Crystal record: ScSb2Se4Br (C2/m)

This crystal was modelled from ScBi2S4Br (C2/m; itself a constructed crystal) by replacing Bi by Sb, then replacing S by Se.

The geometry is from r2SCAN (our DFT code, 500 eV cutoff) under symmetry constraints. Single-point runs followed with the hybrid HSE06 (VASP). Values from PBEsol (our DFT code) follow a separate relaxation.

Computing times, on virtual CPUs of a shared AMD EPYC server
Method | k-points | One run
r2SCAN (our DFT code) | 7×7×7 | 2.4 min on 1 CPU
PBEsol (our DFT code) | 7×7×7 | 80 s on 1 CPU
r2SCAN+D3(BJ)-ATM (our DFT code) | 7×7×7 | 77 s on 1 CPU
TASK (GPAW) | 7×7×7 | not given
HSEsol (VASP) | 4×4×4 | not given
HSE06 (VASP) | 4×4×4 | not given
One run is the wall time to compute the 8-atom cell from scratch, at fixed geometry with those k-points, plus any analysis of its bands, orbitals and charges, which differs between methods.

Spin-orbit coupling is left out of the properties listed below, though the crystal holds Sb. The formation energy's elemental references include the Br2 molecule.

The crystal is monoclinic (C2/m). Its primitive cell in JSON:
{"lattice_angstrom": [[0.0, -3.8903, 0.0], [-6.6565, 1.9451, 0.0559], [-1.746, 1.9451, -8.5183]], "species": ["Se", "Se", "Se", "Se", "Sc", "Br", "Sb", "Sb"], "fractional": [[0.826, 0.9569, 0.6951], [0.174, 0.0431, 0.3049], [0.6142, 0.2877, 0.9408], [0.3858, 0.7123, 0.0592], [0.0, 0.0, 0.0], [0.5, 0.5, 0.5], [0.7856, 0.327, 0.2442], [0.2144, 0.673, 0.7558]]}

At 0 K, r2SCAN finds no imaginary vibration at the zone centre.

Band gap (eV): r2SCAN gives 1.36, HSE06 gives 1.68, PBEsol gives 0.96
Formation energy (eV/atom): r2SCAN gives −0.899, PBEsol gives −0.797
Volume per atom (Å³): r2SCAN gives 27.62, PBEsol gives 25.60
Bulk modulus (GPa): PBEsol gives 25
Harmonic-mean electron mass (m_e): PBEsol gives 0.264

In r2SCAN the gap is indirect; the valence edge is mainly Se p; the conduction edge is mainly Sb p and Sc d.